Relaxed structures: R-3m Sb2Te2Se(0001) on C2/c Bi2Se3O10(100)

4 cells of Sb2Te2Se(0001) on 1 of Bi2Se3O10(100), with [10-10] along [010]; the film is strained by +2.0% and −4.4% in the plane and +1.7% along its normal. The learned potential PET-MAD placed the film on the substrate, for up to three pairs of terminations. DFT then relaxed up to 6 Å on each side of the interface, with the rest of the substrate held and the rest of the film rigid, and the same atoms of each slab alone.

The interface (12 Bi, 60 O, 24 Sb, 30 Se and 24 Te atoms), relaxed in r2SCAN+rVV10:
150
Lattice="7.4169 0 0 0 8.0286 0 0 0 67.2" pbc="T T F"
O 2.731 4.581 7.078
O 4.825 6.294 7.601
Se 4.048 4.921 7.934
O 5.055 3.587 8.149
O 6.053 1.399 9.366
Se 0.421 3.93 9.489
Se 6.616 7.856 9.53
O 3.583 4.991 9.614
O 0.79 5.569 9.745
Bi 4.644 2.897 10.33
O 1.562 3.025 10.37
Bi 2.533 6.809 10.432
O 5.446 7.113 10.542
O 0.48 0.028 10.735
O 6.557 3.883 10.704
O 2.877 0.779 11.998
O 5.398 1.629 12.246
O 4.517 4.747 12.177
O 2.052 5.735 12.221
Bi 0.954 1.98 12.317
Bi 6.289 6.097 12.383
O 2.705 3.248 12.998
Se 4.204 0.907 13.186
Se 3.153 4.854 13.235
O 4.59 7.267 13.187
O 0.087 3.872 13.655
O 7.329 7.886 13.655
O 1.726 1.313 14.769
O 5.691 5.327 14.769
Se 6.581 3.958 15.028
Se 0.836 7.972 15.028
O 5.691 2.588 15.287
O 1.726 6.603 15.287
O 7.329 0.029 16.4
O 0.087 4.043 16.4
Se 3.155 2.959 16.816
Se 4.262 6.973 16.816
O 4.645 0.603 16.873
O 2.772 4.617 16.873
Bi 6.337 1.843 17.681
Bi 1.079 5.857 17.681
O 1.956 2.198 17.777
O 5.461 6.212 17.777
O 4.435 3.033 18.031
O 2.982 7.047 18.031
O 6.691 3.907 19.292
O 0.726 7.921 19.292
O 5.665 0.728 19.546
O 1.752 4.742 19.546
Bi 2.629 1.083 19.641
Bi 4.788 5.097 19.641
O 0.937 2.323 20.45
O 6.48 6.337 20.45
Se 0.554 3.981 20.506
Se 6.863 7.996 20.506
O 3.621 2.897 20.922
O 3.796 6.911 20.922
O 1.982 0.337 22.036
O 5.434 4.352 22.036
Se 4.545 2.982 22.295
Se 2.872 6.997 22.295
O 5.434 1.613 22.554
O 1.982 5.627 22.554
O 3.621 3.068 23.667
O 3.796 7.082 23.667
Se 0.538 2.115 24.049
Se 6.92 6.065 24.11
O 6.536 7.73 24.124
O 0.999 3.712 24.335
Bi 4.831 0.853 24.947
Bi 2.75 4.962 25.007
O 5.706 5.352 25.035
O 1.621 1.199 25.051
O 6.57 2.24 25.073
O 0.819 6.174 25.32
O 4.582 3.063 26.616
O 3.218 6.914 26.584
O 5.663 7.842 26.79
Bi 1.188 0.15 26.855
Bi 6.483 4.094 26.918
O 2.177 3.938 26.987
O 2.935 1.376 27.523
O 0.048 1.97 27.539
Se 4.488 7.101 27.799
Se 3.308 3.009 27.852
O 5.041 5.526 27.936
O 6.262 3.474 29.162
Se 7.243 2.119 29.255
O 6.496 0.775 29.74
O 1.302 2.435 29.838
Te 4.707 2.443 32.409
Te 1.014 4.466 32.435
Te 4.711 6.455 32.398
Te 1.051 0.402 32.474
Sb 5.999 0.429 34.152
Sb 2.305 2.442 34.183
Sb 6.004 4.452 34.154
Sb 2.298 6.445 34.208
Se 3.596 0.438 35.988
Se 7.291 2.442 35.975
Se 3.615 4.438 36.02
Se 7.299 6.454 35.982
Sb 1.2 0.433 37.809
Sb 4.908 2.44 37.809
Sb 1.2 4.447 37.809
Sb 4.908 6.454 37.809
Te 6.181 0.432 39.564
Te 2.472 2.439 39.564
Te 6.181 4.446 39.564
Te 2.472 6.453 39.564
Te 3.587 0.43 42.751
Te 7.295 2.438 42.751
Te 3.587 4.445 42.751
Te 7.295 6.452 42.751
Sb 1.149 0.43 44.506
Sb 4.857 2.437 44.506
Sb 1.149 4.444 44.506
Sb 4.857 6.452 44.506
Se 6.124 0.431 46.312
Se 2.416 2.438 46.312
Se 6.124 4.446 46.312
Se 2.416 6.453 46.312
Sb 3.672 0.433 48.12
Sb 7.381 2.44 48.12
Sb 3.672 4.447 48.12
Sb 7.381 6.454 48.12
Te 1.236 0.432 49.875
Te 4.944 2.439 49.875
Te 1.236 4.446 49.875
Te 4.944 6.453 49.875
Te 6.059 0.43 53.062
Te 2.35 2.438 53.062
Te 6.059 4.445 53.062
Te 2.35 6.452 53.062
Sb 3.621 0.43 54.817
Sb 7.329 2.437 54.817
Sb 3.621 4.444 54.817
Sb 7.329 6.452 54.817
Se 1.232 0.431 56.633
Se 4.941 2.439 56.633
Se 1.232 4.446 56.633
Se 4.941 6.453 56.633
Sb 6.239 0.433 58.453
Sb 2.53 2.44 58.453
Sb 6.239 4.447 58.453
Sb 2.53 6.454 58.453
Te 3.814 0.431 60.197
Te 0.106 2.438 60.197
Te 3.814 4.445 60.197
Te 0.106 6.452 60.197

The strained slab of R-3m Sb2Te2Se(0001) alone (24 Sb, 12 Se and 24 Te atoms), relaxed in r2SCAN+rVV10:
60
Lattice="7.4169 0 0 0 8.0286 0 0 0 40.96" pbc="T T F"
Te 0.989 0.44 6.599
Te 4.699 2.446 6.597
Te 0.989 4.45 6.597
Te 4.697 6.459 6.601
Sb 5.983 0.44 8.344
Sb 2.277 2.446 8.338
Sb 5.984 4.454 8.342
Sb 2.274 6.459 8.339
Se 3.573 0.437 10.161
Se 7.283 2.444 10.159
Se 3.574 4.451 10.16
Se 7.279 6.459 10.162
Sb 1.179 0.437 11.975
Sb 4.888 2.444 11.975
Sb 1.179 4.451 11.975
Sb 4.888 6.458 11.975
Te 6.16 0.436 13.73
Te 2.451 2.443 13.73
Te 6.16 4.45 13.73
Te 2.451 6.457 13.73
Te 3.566 0.434 16.917
Te 7.274 2.441 16.917
Te 3.566 4.449 16.917
Te 7.274 6.456 16.917
Sb 1.128 0.434 18.672
Sb 4.836 2.441 18.672
Sb 1.128 4.448 18.672
Sb 4.836 6.455 18.672
Se 6.103 0.435 20.478
Se 2.395 2.442 20.478
Se 6.103 4.45 20.478
Se 2.395 6.457 20.478
Sb 3.652 0.437 22.286
Sb 7.36 2.444 22.286
Sb 3.652 4.451 22.286
Sb 7.36 6.458 22.286
Te 1.215 0.436 24.041
Te 4.924 2.443 24.041
Te 1.215 4.45 24.041
Te 4.924 6.457 24.041
Te 6.038 0.434 27.228
Te 2.33 2.441 27.228
Te 6.038 4.449 27.228
Te 2.33 6.456 27.228
Sb 3.6 0.434 28.983
Sb 7.309 2.441 28.983
Sb 3.6 4.448 28.983
Sb 7.309 6.455 28.983
Se 1.212 0.435 30.799
Se 4.92 2.442 30.799
Se 1.212 4.45 30.799
Se 4.92 6.457 30.799
Sb 6.218 0.436 32.619
Sb 2.51 2.444 32.619
Sb 6.218 4.451 32.619
Sb 2.51 6.458 32.619
Te 3.793 0.435 34.363
Te 0.085 2.442 34.363
Te 3.793 4.449 34.363
Te 0.085 6.456 34.363
